Relaxed crystal structures

LiAl3As2Se2 (P-4m2), relaxed in r2SCAN+rVV10:
{"group": "P-4m2", "cell": {"a": 3.959, "c": 11.601}, "sites": [["Al", "1a", 0, 0, 0], ["As", "2g", 0, 0.5, 0.1234], ["Al", "2f", 0.5, 0.5, 0.2461], ["Se", "2g", 0, 0.5, 0.6335], ["Li", "1d", 0, 0, 0.5]]}

LiGaAl2As2Se2 (P-4m2), relaxed in r2SCAN+rVV10:
{"group": "P-4m2", "cell": {"a": 3.96, "c": 11.572}, "sites": [["Ga", "1a", 0, 0, 0], ["As", "2g", 0, 0.5, 0.1231], ["Al", "2f", 0.5, 0.5, 0.2456], ["Se", "2g", 0, 0.5, 0.6338], ["Li", "1d", 0, 0, 0.5]]}

LiAl5As4Se2 (Pmc21), relaxed in r2SCAN+rVV10:
{"group": "Pmc2_1", "cell": {"a": 3.969, "b": 21, "c": 6.566}, "sites": [["Li", "2a", 0, 0.0567, 0.497], ["Al", "2b", 0.5, 0.1165, -0.0017], ["Al", "2b", 0.5, 0.2242, 0.4792], ["Al", "2a", 0, 0.2795, -0.0191], ["Al", "2a", 0, 0.39, 0.4809], ["Al", "2b", 0.5, 0.4448, -0.0189], ["Se", "2a", 0, 0.0601, 0.8843], ["Se", "2b", 0.5, 0.1165, 0.3626], ["As", "2b", 0.5, 0.2237, 0.8549], ["As", "2a", 0, 0.2802, 0.3555], ["As", "2a", 0, 0.3893, 0.8551], ["As", "2b", 0.5, 0.4454, 0.3552]]}

LiAl7As6Se2 (Pmc21), relaxed in r2SCAN+rVV10:
{"group": "Pmc2_1", "cell": {"a": 3.977, "b": 27.901, "c": 6.57}, "sites": [["Li", "2a", 0, 0.0426, 0.497], ["Al", "2b", 0.5, 0.0875, -0.002], ["Al", "2b", 0.5, 0.1684, 0.4788], ["Al", "2a", 0, 0.21, -0.0195], ["Al", "2a", 0, 0.293, 0.4805], ["Al", "2b", 0.5, 0.3342, -0.0193], ["Al", "2b", 0.5, 0.4173, 0.4807], ["Al", "2a", 0, 0.4585, -0.0193], ["Se", "2a", 0, 0.0452, 0.8839], ["Se", "2b", 0.5, 0.0873, 0.3621], ["As", "2b", 0.5, 0.1682, 0.8545], ["As", "2a", 0, 0.2103, 0.355], ["As", "2a", 0, 0.2927, 0.8547], ["As", "2b", 0.5, 0.3346, 0.3548], ["As", "2b", 0.5, 0.4169, 0.8548], ["As", "2a", 0, 0.4589, 0.3549]]}

LiAl5As4Te2 (Pmc21), relaxed in r2SCAN+rVV10:
{"group": "Pmc2_1", "cell": {"a": 4.056, "b": 21.924, "c": 6.67}, "sites": [["Li", "2a", 0, 0.0558, 0.497], ["Al", "2b", 0.5, 0.1328, 0.0147], ["Al", "2b", 0.5, 0.2412, 0.5249], ["Al", "2a", 0, 0.2901, 0.0242], ["Al", "2a", 0, 0.3966, 0.5234], ["Al", "2b", 0.5, 0.447, 0.0236], ["Te", "2a", 0, 0.0669, 0.8993], ["Te", "2b", 0.5, 0.1293, 0.401], ["As", "2b", 0.5, 0.2386, 0.8955], ["As", "2a", 0, 0.2918, 0.3962], ["As", "2a", 0, 0.3954, 0.8964], ["As", "2b", 0.5, 0.448, 0.3964]]}

LiAl5As4TeSe (Pmc21), relaxed in r2SCAN+rVV10:
{"group": "Pmc2_1", "cell": {"a": 4.035, "b": 21.519, "c": 6.589}, "sites": [["Li", "2a", 0, 0.0662, 0.497], ["Al", "2b", 0.5, 0.1283, 0.0383], ["Al", "2b", 0.5, 0.2328, 0.5208], ["Al", "2a", 0, 0.2864, 0.0221], ["Al", "2a", 0, 0.3933, 0.5221], ["Al", "2b", 0.5, 0.4466, 0.0223], ["Te", "2a", 0, 0.0625, 0.9123], ["Se", "2b", 0.5, 0.1281, 0.401], ["As", "2b", 0.5, 0.2332, 0.8959], ["As", "2a", 0, 0.286, 0.3968], ["As", "2a", 0, 0.3937, 0.8965], ["As", "2b", 0.5, 0.4462, 0.3966]]}

LiAl5As4S2 (Pmc21), relaxed in r2SCAN+rVV10:
{"group": "Pmc2_1", "cell": {"a": 3.919, "b": 20.53, "c": 6.502}, "sites": [["Li", "2a", 0, 0.0565, 0.497], ["Al", "2b", 0.5, 0.1077, -0.0059], ["Al", "2b", 0.5, 0.2146, 0.4561], ["Al", "2a", 0, 0.2736, -0.0412], ["Al", "2a", 0, 0.3861, 0.4594], ["Al", "2b", 0.5, 0.4435, -0.0404], ["S", "2a", 0, 0.0574, 0.8841], ["S", "2b", 0.5, 0.11, 0.3443], ["As", "2b", 0.5, 0.2153, 0.8348], ["As", "2a", 0, 0.2736, 0.3352], ["As", "2a", 0, 0.3858, 0.8346], ["As", "2b", 0.5, 0.4441, 0.3347]]}

LiAl7As6S2 (Pmc21), relaxed in r2SCAN+rVV10:
{"group": "Pmc2_1", "cell": {"a": 3.94, "b": 27.425, "c": 6.524}, "sites": [["Li", "2a", 0, 0.0423, 0.497], ["Al", "2b", 0.5, 0.0802, -0.0061], ["Al", "2b", 0.5, 0.16, 0.4556], ["Al", "2a", 0, 0.2039, -0.0418], ["Al", "2a", 0, 0.288, 0.4589], ["Al", "2b", 0.5, 0.3307, -0.0409], ["Al", "2b", 0.5, 0.4152, 0.4592], ["Al", "2a", 0, 0.4577, -0.0408], ["S", "2a", 0, 0.043, 0.8841], ["S", "2b", 0.5, 0.0817, 0.3434], ["As", "2b", 0.5, 0.1607, 0.8339], ["As", "2a", 0, 0.2038, 0.3343], ["As", "2a", 0, 0.2879, 0.8337], ["As", "2b", 0.5, 0.3311, 0.334], ["As", "2b", 0.5, 0.4148, 0.834], ["As", "2a", 0, 0.4582, 0.334]]}

LiAl7As6S2 (P-4m2), relaxed in r2SCAN+rVV10:
{"group": "P-4m2", "cell": {"a": 3.953, "c": 22.428}, "sites": [["Al", "1a", 0, 0, 0], ["As", "2g", 0, 0.5, 0.0639], ["Al", "2f", 0.5, 0.5, 0.1279], ["As", "2g", 0, 0.5, 0.8082], ["Al", "2e", 0, 0, 0.2558], ["As", "2g", 0, 0.5, 0.3195], ["Al", "2f", 0.5, 0.5, 0.3827], ["S", "2g", 0, 0.5, 0.5624], ["Li", "1d", 0, 0, 0.5]]}

LiAl7As6S2 (Pbam), relaxed in r2SCAN+rVV10:
{"group": "Pbam", "cell": {"a": 6.525, "b": 54.969, "c": 3.943}, "sites": [["Li", "4g", 0.823, 0.022, 0], ["Al", "4h", 0.3243, 0.0406, 0.5], ["Al", "4h", 0.787, 0.0804, 0.5], ["Al", "4g", 0.2893, 0.1023, 0], ["Al", "4g", 0.7901, 0.1443, 0], ["Al", "4h", 0.2903, 0.1656, 0.5], ["Al", "4h", 0.7903, 0.2077, 0.5], ["Al", "4g", 0.2904, 0.2289, 0], ["S", "4g", 0.2149, 0.0223, 0], ["S", "4h", 0.6735, 0.0414, 0.5], ["As", "4h", 0.1652, 0.0808, 0.5], ["As", "4g", 0.6654, 0.1022, 0], ["As", "4g", 0.1649, 0.1443, 0], ["As", "4h", 0.6652, 0.1657, 0.5], ["As", "4h", 0.1652, 0.2075, 0.5], ["As", "4g", 0.6652, 0.2291, 0]]}
